Tetragonal Sc2PI3 from first principles

Sc2PI3 was modelled from Sc2PBr3 (P4/mmm; itself a randomly generated crystal) by replacing Br by I.

PBE: plane-wave DFT (VASP), gave the structure
MACE-MPA-0: machine-learned potential, relaxed for itself
r2SCAN: meta-GGA DFT (GPAW), at the PBE geometry
revPBE: plane-wave DFT (GPAW), relaxed for itself

Computing times, on virtual CPUs of a shared server
Method | k-points | One run
PBE (VASP) | 7×7×7 | not given
revPBE (GPAW) | 7×7×7 | 7 min on 2 CPUs
r2SCAN (GPAW) | 7×7×7 | 17 min on 2 CPUs
MACE-MPA-0 | n/a | under 1 s on 1 CPU
One run is the wall time to compute the 6-atom cell from scratch, at fixed geometry with those k-points, plus any analysis of its bands, orbitals and charges, which differs between methods.

A machine-learned potential finds that this structure, once disturbed, distorts and gains at least 55 meV per atom. The density of states is a broadened average over interpolated bands, and can be 20% or more from the value at the Fermi level itself. The formation energy's elemental references include the I2 molecule and orthorhombic P.

Property | Method and value
Formation energy (eV/atom) | PBE gives −0.921, MACE-MPA-0 gives −0.942, revPBE gives −0.829
Volume per atom (Å³) | PBE gives 30.34, MACE-MPA-0 gives 30.43, revPBE gives 31.20
Bulk modulus (GPa) | PBE gives 45, MACE-MPA-0 gives 40
Density of states at E_F (states/eV per atom) | PBE gives 0.46, r2SCAN gives 0.39, revPBE gives 0.46
Shear modulus (GPa) | PBE gives 27, MACE-MPA-0 gives 25
Debye temperature from elasticity (K) | PBE gives 257, MACE-MPA-0 gives 246
Highest phonon at Γ (cm⁻¹) | MACE-MPA-0 gives 233

It has no band gap in PBE, and the states at the Fermi level are mainly Sc d and P p.

At 0 K, local-orbital BLYP in the program SIESTA finds it unstable, with imaginary vibration at the zone centre (down to 135i cm⁻¹).

The crystal is tetragonal, P4/mmm (No. 123), with a = 5.621 Å, c = 5.762 Å. Its sites are P 1c (1/2, 1/2, 0); Sc 2f (0, 1/2, 0); I 2e (0, 1/2, 1/2), 1a (0, 0, 0).